Relaxed structures from a DFT study of interstitial H near the interface of SiO2 on Si(001) (model 3)

They can include metastable forms and reference structures, such as a clean host or a free molecule. Learned potentials proposed many of the starting structures, and made any amorphous part.

A periodic cell (H7O69Si133, net moment 1 μB), relaxed in r2SCAN:
209
Lattice="10.8886 0 0 0 10.8886 0 0.5359 0.1607 30.0152" pbc="T T T"
O 2.818 8.196 0.15
O 8.326 2.709 0.243
Si 4.405 4.113 0.631
Si 1.663 7.105 0.603
Si 3.938 9.319 0.624
Si 1.292 1.292 0.715
Si 9.145 9.106 0.743
Si 7.254 1.568 0.771
Si 9.441 3.779 0.829
Si 7.457 7.385 0.766
Si 2.824 5.416 1.848
Si 5.583 8.215 1.943
Si 2.836 0.039 1.968
Si 8.332 5.526 1.964
Si 0.096 8.212 1.966
Si 5.682 2.779 2.054
Si 8.304 10.851 2.097
Si 0.05 2.622 2.177
Si 4.234 1.392 3.326
Si 1.494 4.093 3.323
Si 4.226 6.769 3.264
Si 1.459 9.572 3.345
Si 6.992 4.174 3.397
Si 9.72 6.796 3.379
Si 6.847 9.57 3.412
Si 9.635 1.271 3.522
Si 2.854 8.159 4.636
Si 2.862 2.744 4.691
Si 0.168 5.441 4.741
Si 5.568 5.478 4.724
Si 8.286 8.171 4.697
Si 5.537 0.049 4.764
Si 8.299 2.75 4.761
Si 0.148 10.847 4.821
Si 1.508 1.379 6.089
Si 6.92 1.404 6.107
Si 4.218 4.101 6.072
Si 9.693 4.082 6.107
Si 1.527 6.817 6.074
Si 6.934 6.836 6.094
Si 4.176 9.525 6.059
Si 9.629 9.5 6.124
Si 8.293 5.433 7.438
Si 2.877 5.462 7.445
Si 0.151 8.159 7.45
Si 5.556 8.2 7.435
Si 2.845 10.893 7.439
Si 0.148 2.716 7.464
Si 5.564 2.754 7.454
Si 8.284 10.915 7.45
Si 4.199 1.385 8.784
Si 9.656 1.367 8.828
Si 1.541 4.062 8.792
Si 6.94 4.094 8.821
Si 4.226 6.828 8.821
Si 9.651 6.809 8.795
Si 1.484 9.539 8.811
Si 6.876 9.596 8.799
Si 8.25 8.202 10.096
Si 5.532 0.068 10.155
Si 2.884 2.727 10.169
Si 8.292 2.731 10.191
Si 11.051 5.406 10.163
Si 5.596 5.465 10.175
Si 2.852 8.191 10.174
Si 11.018 10.887 10.179
H 9.809 6.699 10.506
Si 1.524 1.359 11.516
Si 6.876 1.404 11.546
Si 4.254 4.09 11.535
Si 9.681 4.08 11.546
Si 1.52 6.773 11.518
Si 6.968 6.829 11.521
Si 9.619 9.501 11.482
Si 4.194 9.598 11.524
Si 10.957 8.085 12.812
Si 5.585 8.23 12.809
Si 8.215 10.847 12.802
Si 11.068 2.708 12.861
Si 2.92 5.451 12.89
Si 8.332 5.465 12.907
Si 2.852 10.929 12.948
Si 5.569 2.78 12.986
Si 9.598 1.316 14.065
Si 1.426 9.436 14.117
Si 1.568 4.062 14.227
Si 4.287 6.899 14.2
Si 6.976 4.171 14.337
Si 9.668 6.797 14.326
Si 6.891 9.531 14.254
Si 4.206 1.417 14.38
Si 10.886 10.755 15.381
Si 8.381 2.683 15.528
Si 2.815 8.181 15.512
Si 11.106 5.397 15.589
Si 5.77 5.767 15.649
Si 8.269 8.201 15.64
Si 5.585 10.909 15.675
Si 3.053 2.98 15.758
O 1.071 0.888 16.088
Si 10.115 3.65 16.781
Si 7.269 1.158 16.925
Si 4.223 4.638 16.866
Si 1.794 6.571 16.888
Si 4.002 9.636 16.884
Si 9.408 9.766 16.907
Si 0.827 2.009 17.234
O 2.342 2.608 17.249
Si 6.917 7.14 17.253
O 3.018 5.618 17.425
O 8.351 10.916 17.437
H 3.093 10.569 17.61
O 5.016 4.017 18.147
H 9.715 4.026 18.149
O 6.752 2.002 18.225
O 1.078 7.22 18.199
O 9.994 9.005 18.24
Si 5.379 8.543 18.379
O 11.198 1.209 18.543
Si 6.313 3.413 18.886
O 7.559 4.461 18.904
O 9.563 6.442 18.945
Si 10.62 7.682 18.952
Si 7.986 6.028 19.126
O 5.99 9.825 19.235
O 4.773 7.519 19.524
Si 10.921 1.227 20.132
O 5.85 3.13 20.392
O 9.332 1.167 20.497
O 11.045 8.117 20.452
O 0.671 2.595 20.676
O 7.719 6.325 20.717
Si 5.656 10.402 20.718
O 0.704 10.765 20.744
O 4.672 0.792 20.755
O 3.261 2.958 21.016
Si 4.564 7.667 21.131
Si 4.724 2.341 21.234
O 1.593 4.959 21.403
Si 10.939 9.428 21.394
O 7.042 10.885 21.37
O 3.039 7.26 21.479
O 4.921 9.202 21.534
Si 8.601 0.244 21.624
Si 1.786 3.34 21.568
O 9.358 9.702 21.648
O 5.519 6.682 21.976
Si 7.015 6.109 22.167
Si 2.336 6.068 22.317
O 6.989 4.551 22.632
O 5.219 2.514 22.77
O 0.796 9.161 22.794
O 8.756 0.96 23.057
O 1.526 2.821 23.073
O 3.482 5.243 23.11
O 1.354 6.689 23.434
O 7.721 6.959 23.355
Si 6.212 3.496 23.598
H 1.979 3.234 23.816
Si 0.673 8.054 23.961
O 10.027 7.732 24.26
O 7.22 2.563 24.448
Si 8.099 1.204 24.504
Si 3.927 5.117 24.648
O 5.346 4.357 24.663
Si 8.586 7.21 24.699
O 7.19 10.8 24.919
O 2.753 4.206 25.31
O 4.051 6.571 25.327
O 1.362 8.603 25.298
O 9.325 1.427 25.534
O 8.721 5.806 25.515
O 7.957 8.359 25.664
O 5.441 8.827 25.723
Si 6.888 9.552 25.919
H 2.832 10.589 25.852
O 0.763 2.689 26.159
Si 4.548 7.657 26.423
Si 2.15 9.431 26.44
Si 10.163 2.233 26.648
Si 2.042 3.565 26.613
O 9.361 3.607 26.989
Si 8.974 5.186 26.991
O 3.254 8.396 27.064
O 3.127 2.613 27.334
O 5.3 4.148 27.419
O 6.938 10.176 27.422
O 5.407 6.83 27.531
O 1.641 4.781 27.589
O 1.105 9.962 27.56
O 5.384 1.441 27.736
O 10.192 6.027 27.687
O 7.611 5.361 27.836
O 10.363 1.194 27.884
Si 4.578 2.814 28.012
Si 6.027 5.442 28.1
Si 6.16 0.225 28.489
Si 0.584 5.527 28.554
Si 11.031 10.769 28.578
O 9.92 9.745 29.181
O 1.38 6.728 29.289
H 7.705 7.309 29.348
O 5.102 10.187 29.297
O 7.219 0.922 29.485
O 4.425 3.106 29.6
O 10.915 4.447 29.61
H 2.349 2.392 29.735
O 5.765 5.357 29.706
O 0.962 0.338 29.892

A periodic cell (H7O69Si133, net moment 1 μB), relaxed in r2SCAN:
209
Lattice="10.8886 0 0 0 10.8886 0 0.5359 0.1607 30.0152" pbc="T T T"
O 8.327 2.71 0.247
O 2.821 8.196 0.154
Si 4.41 4.113 0.637
Si 1.666 7.104 0.609
Si 3.94 9.319 0.63
Si 1.296 1.29 0.721
Si 9.15 9.105 0.75
Si 7.256 1.568 0.776
Si 9.442 3.779 0.834
Si 7.462 7.383 0.772
Si 2.828 5.416 1.853
Si 5.587 8.215 1.946
Si 2.838 0.038 1.976
Si 8.334 5.524 1.973
Si 0.101 8.212 1.974
Si 5.685 2.779 2.062
Si 8.307 10.85 2.101
Si 0.051 2.62 2.18
Si 4.236 1.392 3.333
Si 1.497 4.09 3.325
Si 4.231 6.769 3.268
Si 6.992 4.173 3.407
Si 9.723 6.797 3.384
Si 1.462 9.573 3.356
Si 6.85 9.57 3.416
Si 9.636 1.271 3.526
Si 2.863 8.16 4.642
Si 2.864 2.744 4.697
Si 0.172 5.438 4.741
Si 5.571 5.482 4.734
Si 8.289 8.172 4.7
Si 5.542 0.047 4.77
Si 8.3 2.744 4.767
Si 0.145 10.848 4.829
Si 1.51 1.38 6.094
Si 6.921 1.399 6.118
Si 4.22 4.101 6.079
Si 9.694 4.078 6.105
Si 1.536 6.814 6.07
Si 6.945 6.836 6.102
Si 4.184 9.525 6.069
Si 9.632 9.493 6.132
Si 8.309 5.437 7.435
Si 0.152 8.143 7.441
Si 2.846 10.893 7.442
Si 0.151 2.72 7.469
Si 5.566 2.754 7.457
Si 2.873 5.459 7.451
Si 5.566 8.201 7.451
Si 8.284 10.906 7.466
H 8.452 8.089 8.43
Si 4.188 1.396 8.785
Si 9.656 1.372 8.831
Si 1.523 4.078 8.809
Si 6.95 4.094 8.814
Si 4.222 6.829 8.824
Si 9.702 6.761 8.8
Si 1.486 9.53 8.802
Si 6.867 9.606 8.835
Si 8.269 8.181 10.109
Si 5.507 0.091 10.173
Si 2.874 2.736 10.171
Si 8.294 2.738 10.196
Si 11.064 5.396 10.177
Si 5.592 5.453 10.166
Si 2.846 8.191 10.178
Si 11.03 10.891 10.168
Si 1.523 1.362 11.521
Si 4.248 4.091 11.54
Si 1.515 6.772 11.522
Si 6.959 6.806 11.52
Si 9.642 9.506 11.474
Si 4.183 9.6 11.529
Si 6.874 1.415 11.551
Si 9.685 4.084 11.553
Si 10.961 8.086 12.819
Si 5.585 8.232 12.804
Si 8.212 10.844 12.793
Si 11.063 2.708 12.87
Si 2.916 5.455 12.897
Si 8.331 5.458 12.914
Si 5.567 2.784 12.993
Si 2.848 10.931 12.956
Si 9.598 1.307 14.065
Si 1.425 9.437 14.125
Si 1.568 4.06 14.234
Si 4.292 6.897 14.203
Si 6.894 9.528 14.249
Si 6.973 4.17 14.345
Si 9.665 6.799 14.329
Si 4.205 1.417 14.385
Si 10.883 10.751 15.39
Si 8.381 2.677 15.528
Si 2.818 8.179 15.515
Si 11.103 5.397 15.592
Si 8.267 8.202 15.643
Si 5.771 5.768 15.657
Si 5.587 10.906 15.673
Si 3.052 2.98 15.766
O 1.067 0.89 16.09
Si 10.113 3.649 16.782
Si 7.267 1.157 16.927
Si 4.221 4.638 16.873
Si 1.793 6.571 16.891
Si 4.005 9.635 16.886
Si 9.405 9.765 16.915
Si 0.825 2.009 17.238
O 2.341 2.607 17.255
Si 6.918 7.141 17.26
O 3.015 5.618 17.43
O 8.348 10.915 17.444
H 3.097 10.571 17.607
H 9.706 4.023 18.149
O 6.748 2.004 18.224
O 5.013 4.021 18.156
O 1.077 7.223 18.201
O 9.987 9.002 18.248
Si 5.379 8.543 18.385
O 11.195 1.209 18.547
Si 6.312 3.413 18.89
O 7.558 4.461 18.909
O 9.565 6.438 18.951
Si 10.619 7.68 18.958
Si 7.987 6.027 19.132
O 5.989 9.825 19.24
O 4.771 7.519 19.528
Si 10.921 1.226 20.137
O 5.853 3.125 20.397
O 9.332 1.166 20.504
O 11.046 8.115 20.457
O 0.673 2.593 20.681
O 7.722 6.324 20.723
Si 5.657 10.4 20.726
O 0.705 10.763 20.745
O 4.673 0.79 20.764
O 3.263 2.958 21.016
Si 4.564 7.665 21.136
Si 4.726 2.339 21.239
O 1.595 4.957 21.406
Si 10.941 9.428 21.399
O 7.044 10.882 21.375
O 3.039 7.259 21.484
O 4.923 9.198 21.541
Si 8.602 0.242 21.631
Si 1.789 3.338 21.571
O 9.361 9.701 21.654
O 5.519 6.677 21.978
Si 7.015 6.108 22.173
Si 2.335 6.067 22.322
O 6.99 4.549 22.636
O 5.218 2.515 22.775
O 0.8 9.161 22.797
O 8.756 0.959 23.064
O 1.533 2.817 23.076
O 3.481 5.244 23.117
O 1.349 6.686 23.435
O 7.718 6.958 23.361
Si 6.213 3.495 23.604
H 1.987 3.229 23.819
Si 0.673 8.054 23.964
O 10.025 7.738 24.26
Si 8.098 1.203 24.511
O 7.219 2.562 24.454
O 5.348 4.359 24.668
Si 3.927 5.116 24.655
Si 8.587 7.211 24.703
O 7.19 10.799 24.925
O 2.755 4.203 25.316
O 4.049 6.571 25.335
O 1.363 8.599 25.301
O 9.325 1.427 25.541
O 8.727 5.807 25.518
O 7.957 8.358 25.67
O 5.441 8.827 25.729
Si 6.888 9.551 25.926
H 2.832 10.586 25.853
O 0.764 2.688 26.165
Si 4.547 7.657 26.43
Si 2.15 9.43 26.442
Si 2.043 3.565 26.619
Si 10.163 2.233 26.654
O 9.363 3.608 26.994
Si 8.977 5.188 26.995
O 3.254 8.397 27.07
O 3.127 2.613 27.343
O 5.3 4.149 27.424
O 6.938 10.175 27.428
O 5.406 6.83 27.539
O 1.641 4.782 27.594
O 1.102 9.962 27.559
O 5.385 1.441 27.739
O 10.193 6.029 27.692
O 7.612 5.363 27.835
O 10.363 1.195 27.89
Si 4.58 2.814 28.018
Si 6.028 5.442 28.105
Si 6.16 0.225 28.495
Si 0.585 5.528 28.56
Si 11.033 10.769 28.582
O 9.924 9.745 29.188
O 1.382 6.728 29.295
O 5.102 10.189 29.303
H 7.712 7.305 29.354
O 7.219 0.923 29.49
O 4.43 3.105 29.606
O 10.916 4.448 29.615
H 2.354 2.395 29.745
O 5.771 5.356 29.711
O 0.97 0.337 29.892

A periodic cell (H7O69Si133, net moment 1 μB), relaxed in r2SCAN:
209
Lattice="10.8886 0 0 0 10.8886 0 0.5359 0.1607 30.0152" pbc="T T T"
O 2.829 8.18 0.141
O 8.334 2.692 0.235
Si 4.413 4.094 0.618
Si 1.674 7.088 0.594
Si 3.948 9.303 0.614
Si 1.302 1.273 0.7
Si 7.474 7.36 0.745
Si 9.157 9.079 0.722
Si 7.261 1.55 0.76
Si 9.449 3.761 0.822
Si 2.836 5.396 1.834
Si 5.603 8.196 1.919
Si 2.846 0.024 1.957
Si 5.688 2.76 2.044
Si 8.339 5.505 1.956
Si 0.107 8.195 1.955
Si 8.314 10.821 2.071
Si 0.062 2.603 2.162
Si 4.256 6.747 3.234
Si 4.241 1.375 3.321
Si 1.506 4.073 3.308
Si 1.474 9.553 3.333
Si 7 4.149 3.387
Si 9.731 6.777 3.364
Si 6.856 9.552 3.397
Si 9.649 1.233 3.49
Si 2.894 8.141 4.597
Si 2.87 2.727 4.687
Si 8.309 2.7 4.723
Si 0.181 5.419 4.719
Si 5.578 5.459 4.713
Si 8.295 8.155 4.679
Si 5.547 0.029 4.756
Si 0.158 10.828 4.809
Si 1.569 6.802 6.017
Si 1.513 1.361 6.084
Si 6.929 1.383 6.102
Si 9.698 4.034 6.055
Si 4.227 4.087 6.069
Si 6.944 6.821 6.078
Si 4.186 9.507 6.052
Si 9.636 9.481 6.108
Si 5.575 2.743 7.449
Si 2.875 5.448 7.437
Si 8.298 5.374 7.365
Si 0.208 8.146 7.369
Si 5.564 8.177 7.434
Si 2.848 10.876 7.434
Si 0.15 2.705 7.456
Si 8.296 10.892 7.452
Si 9.943 6.518 8.543
Si 4.189 1.386 8.779
Si 9.654 1.361 8.826
Si 1.533 4.055 8.797
Si 6.949 4.092 8.814
Si 4.22 6.818 8.818
Si 1.478 9.521 8.8
Si 6.837 9.621 8.797
H 8.956 7.496 9.396
Si 5.506 0.081 10.163
Si 2.878 2.72 10.168
Si 8.288 2.73 10.192
Si 0.196 5.364 10.174
Si 5.591 5.456 10.168
Si 2.842 8.186 10.173
Si 11.014 10.878 10.17
Si 8.031 8.397 10.345
Si 1.505 1.359 11.519
Si 4.239 4.095 11.539
Si 9.663 4.091 11.549
Si 1.497 6.782 11.518
Si 4.174 9.598 11.529
Si 6.865 1.411 11.552
Si 6.89 6.806 11.597
Si 9.628 9.557 11.552
Si 10.945 8.085 12.832
Si 8.197 10.88 12.848
Si 11.046 2.715 12.866
Si 2.898 5.46 12.895
Si 8.316 5.462 12.929
Si 5.535 8.236 12.855
Si 5.555 2.787 12.993
Si 2.832 10.932 12.954
Si 9.577 1.35 14.101
Si 1.406 9.444 14.132
Si 1.552 4.063 14.23
Si 4.239 6.906 14.236
Si 9.652 6.799 14.343
Si 6.871 9.536 14.273
Si 4.191 1.419 14.384
Si 6.955 4.175 14.356
Si 10.864 10.766 15.391
Si 2.778 8.193 15.545
Si 8.362 2.707 15.568
Si 11.093 5.396 15.6
Si 5.745 5.775 15.659
Si 8.252 8.205 15.653
Si 5.566 10.914 15.69
Si 3.038 2.983 15.761
O 1.06 0.891 16.093
Si 10.107 3.66 16.811
Si 7.25 1.161 16.944
Si 4.204 4.639 16.876
Si 1.773 6.571 16.909
Si 3.983 9.645 16.905
Si 9.393 9.77 16.92
Si 0.817 2.009 17.242
O 2.331 2.61 17.254
Si 6.897 7.14 17.259
O 3 5.618 17.438
O 8.334 10.917 17.45
H 3.084 10.579 17.639
O 6.728 1.993 18.25
O 4.995 4.011 18.152
H 9.738 4.041 18.187
O 1.057 7.205 18.226
O 9.983 9.006 18.25
Si 5.366 8.543 18.389
O 11.191 1.2 18.547
Si 6.291 3.41 18.896
O 7.54 4.456 18.903
O 9.537 6.445 18.952
Si 10.599 7.68 18.967
Si 7.963 6.024 19.129
O 5.984 9.82 19.244
O 4.766 7.515 19.533
Si 10.91 1.22 20.135
O 5.827 3.139 20.404
O 9.319 1.157 20.494
O 11.022 8.113 20.467
O 0.655 2.59 20.678
O 7.697 6.316 20.72
Si 5.648 10.398 20.727
O 4.666 0.789 20.76
O 0.694 10.761 20.75
O 3.243 2.943 21.033
Si 4.555 7.663 21.139
Si 4.711 2.336 21.245
O 1.582 4.954 21.396
Si 10.931 9.427 21.408
O 7.034 10.877 21.38
O 3.029 7.256 21.48
O 4.91 9.198 21.542
Si 8.591 0.243 21.632
Si 1.766 3.335 21.573
O 9.352 9.704 21.672
O 5.507 6.678 21.989
Si 7.001 6.1 22.174
Si 2.326 6.061 22.313
O 6.979 4.541 22.636
O 5.212 2.502 22.78
O 0.8 9.157 22.8
O 8.745 0.976 23.055
O 1.494 2.826 23.079
O 3.473 5.233 23.103
O 1.345 6.677 23.432
O 7.714 6.949 23.356
Si 6.204 3.487 23.606
H 1.953 3.235 23.82
Si 0.671 8.044 23.962
O 10.022 7.729 24.25
Si 8.092 1.2 24.507
O 7.209 2.557 24.463
Si 3.917 5.11 24.642
O 5.337 4.354 24.663
Si 8.586 7.199 24.696
O 7.19 10.787 24.911
O 2.744 4.196 25.302
O 4.04 6.566 25.32
O 1.359 8.583 25.302
O 9.32 1.415 25.536
O 8.731 5.795 25.508
O 7.959 8.346 25.663
O 5.443 8.813 25.712
H 2.839 10.57 25.826
Si 6.89 9.539 25.912
O 0.764 2.672 26.155
Si 4.548 7.646 26.416
Si 2.157 9.422 26.43
Si 10.164 2.22 26.647
Si 2.042 3.55 26.606
O 9.366 3.596 26.986
Si 8.98 5.175 26.984
O 3.26 8.39 27.061
O 3.132 2.599 27.321
O 5.304 4.133 27.408
O 6.941 10.162 27.414
O 5.408 6.814 27.52
O 1.119 9.966 27.549
O 1.644 4.766 27.583
O 5.387 1.425 27.719
O 10.196 6.017 27.682
O 7.614 5.349 27.822
O 10.364 1.183 27.884
Si 4.582 2.798 27.999
Si 6.03 5.427 28.089
Si 6.163 0.213 28.478
Si 0.589 5.514 28.548
Si 11.037 10.757 28.57
O 9.931 9.72 29.16
O 1.388 6.714 29.28
H 7.721 7.28 29.328
O 5.105 10.176 29.286
O 7.221 0.913 29.471
O 4.431 3.087 29.588
O 10.92 4.434 29.603
H 2.352 2.364 29.707
O 5.772 5.339 29.694
O 0.96 0.317 29.891

A periodic cell (H7O69Si133, charge -1), relaxed in r2SCAN:
209
Lattice="10.8886 0 0 0 10.8886 0 0.5359 0.1607 30.0152" pbc="T T T"
O 2.819 8.198 0.144
O 8.327 2.71 0.24
Si 4.408 4.113 0.639
Si 1.666 7.106 0.61
Si 3.939 9.319 0.63
Si 1.298 1.294 0.718
Si 9.148 9.103 0.745
Si 7.256 1.569 0.776
Si 9.44 3.78 0.835
Si 7.461 7.386 0.766
Si 2.828 5.416 1.852
Si 5.588 8.216 1.943
Si 2.839 0.042 1.973
Si 8.333 5.528 1.968
Si 0.098 8.212 1.971
Si 5.684 2.779 2.06
Si 8.306 10.848 2.096
Si 0.053 2.623 2.177
Si 4.236 1.393 3.335
Si 1.497 4.093 3.327
Si 4.235 6.77 3.264
Si 1.46 9.574 3.348
Si 6.994 4.176 3.4
Si 9.724 6.795 3.383
Si 6.848 9.574 3.415
Si 9.638 1.268 3.518
Si 2.864 8.163 4.629
Si 2.867 2.748 4.702
Si 0.169 5.433 4.745
Si 5.577 5.486 4.73
Si 8.285 8.171 4.696
Si 5.534 0.045 4.774
Si 8.304 2.747 4.752
Si 0.15 10.85 4.823
Si 1.511 1.381 6.098
Si 6.923 1.411 6.102
Si 4.225 4.109 6.083
Si 9.681 4.077 6.108
Si 1.538 6.822 6.058
Si 6.944 6.837 6.102
Si 4.179 9.515 6.072
Si 9.635 9.498 6.124
Si 8.29 0.041 7.448
Si 8.313 5.459 7.448
Si 0.161 8.147 7.434
Si 2.845 10.89 7.443
Si 0.148 2.72 7.469
Si 5.577 2.761 7.464
Si 2.876 5.472 7.456
Si 5.579 8.199 7.457
Si 4.194 1.391 8.785
Si 9.666 1.362 8.839
Si 1.525 4.077 8.809
Si 6.956 4.109 8.826
Si 4.235 6.83 8.836
Si 9.746 6.753 8.783
Si 1.474 9.537 8.809
Si 6.881 9.631 8.798
H 7.161 7.047 8.893
Si 8.098 7.968 9.924
Si 5.535 0.084 10.163
Si 2.858 2.714 10.175
Si 8.294 2.731 10.193
Si 5.592 5.45 10.195
Si 11.066 5.413 10.165
Si 2.84 8.188 10.175
Si 10.975 10.834 10.198
Si 9.518 9.387 11.395
Si 1.494 1.329 11.508
Si 4.236 4.077 11.538
Si 9.683 4.091 11.546
Si 1.507 6.778 11.53
Si 4.196 9.591 11.522
Si 6.884 1.403 11.56
Si 6.939 6.784 11.585
Si 10.926 8.097 12.796
Si 5.575 8.221 12.832
Si 8.225 10.808 12.774
Si 11.053 2.696 12.86
Si 2.906 5.447 12.897
Si 8.325 5.445 12.94
Si 2.84 10.916 12.947
Si 5.559 2.772 12.992
Si 9.584 1.291 14.054
Si 1.409 9.42 14.112
Si 1.556 4.05 14.229
Si 4.27 6.891 14.214
Si 9.672 6.792 14.329
Si 6.889 9.532 14.254
Si 4.197 1.404 14.382
Si 6.968 4.149 14.354
Si 10.876 10.743 15.378
Si 8.373 2.655 15.53
Si 2.793 8.171 15.521
Si 11.098 5.386 15.596
Si 8.263 8.192 15.638
Si 5.761 5.756 15.655
Si 5.579 10.899 15.681
Si 3.044 2.971 15.756
O 1.061 0.871 16.096
Si 10.102 3.636 16.779
Si 7.265 1.141 16.934
Si 4.215 4.626 16.868
Si 1.787 6.554 16.898
Si 3.992 9.625 16.886
Si 9.401 9.752 16.907
Si 0.818 2.001 17.229
O 2.333 2.598 17.252
Si 6.91 7.133 17.251
O 3.013 5.605 17.441
O 8.343 10.896 17.456
H 3.095 10.554 17.631
O 6.753 1.987 18.241
O 5.004 3.996 18.152
H 9.703 4.002 18.152
O 1.075 7.196 18.22
O 9.993 8.992 18.244
Si 5.373 8.533 18.375
O 11.198 1.207 18.55
Si 6.306 3.4 18.886
O 7.547 4.454 18.916
O 9.554 6.43 18.957
Si 10.613 7.668 18.954
Si 7.973 6.023 19.122
O 5.983 9.812 19.243
O 4.769 7.512 19.531
Si 10.914 1.219 20.132
O 5.842 3.122 20.398
O 9.324 1.157 20.498
O 11.032 8.105 20.46
O 0.659 2.582 20.696
O 7.709 6.322 20.72
Si 5.649 10.391 20.721
O 0.694 10.756 20.747
O 4.665 0.782 20.767
O 3.252 2.945 21.028
Si 4.559 7.66 21.133
Si 4.719 2.332 21.238
O 1.586 4.95 21.407
Si 10.931 9.419 21.395
O 7.034 10.875 21.378
O 3.033 7.254 21.484
O 4.914 9.193 21.544
Si 8.593 0.237 21.626
Si 1.777 3.33 21.577
O 9.352 9.696 21.66
O 5.51 6.675 21.986
Si 7.008 6.105 22.167
Si 2.329 6.061 22.318
O 6.985 4.546 22.635
O 5.215 2.507 22.775
O 0.793 9.156 22.794
O 8.749 0.962 23.056
O 1.521 2.821 23.087
O 3.476 5.237 23.112
O 1.345 6.68 23.434
O 7.713 6.954 23.358
Si 6.208 3.491 23.6
H 1.974 3.241 23.826
Si 0.669 8.048 23.96
O 10.021 7.732 24.257
Si 8.098 1.204 24.506
O 7.216 2.56 24.453
Si 3.924 5.116 24.65
O 5.342 4.354 24.663
Si 8.582 7.207 24.699
O 7.192 10.797 24.921
O 2.749 4.209 25.314
O 4.052 6.573 25.322
O 1.359 8.594 25.297
O 9.328 1.429 25.529
O 8.723 5.804 25.513
O 7.955 8.356 25.665
O 5.441 8.828 25.723
H 2.831 10.578 25.841
Si 6.888 9.551 25.924
O 0.765 2.69 26.163
Si 4.548 7.655 26.424
Si 2.147 9.427 26.438
Si 10.164 2.232 26.65
Si 2.044 3.566 26.62
O 9.36 3.606 26.984
Si 8.978 5.186 26.991
O 3.253 8.392 27.061
O 3.133 2.612 27.33
O 5.305 4.146 27.415
O 6.939 10.176 27.424
O 5.409 6.826 27.526
O 1.645 4.781 27.594
O 1.103 9.964 27.55
O 5.386 1.439 27.732
O 10.199 6.027 27.678
O 7.613 5.362 27.83
O 10.361 1.19 27.879
Si 4.583 2.813 28.015
Si 6.03 5.439 28.103
Si 6.161 0.225 28.495
Si 0.586 5.529 28.561
Si 11.033 10.768 28.581
O 9.925 9.742 29.178
O 1.381 6.73 29.289
H 7.708 7.311 29.347
O 5.101 10.186 29.295
O 7.221 0.927 29.482
O 4.429 3.108 29.598
O 10.907 4.446 29.604
H 2.351 2.393 29.733
O 5.768 5.354 29.703
O 0.972 0.341 29.882
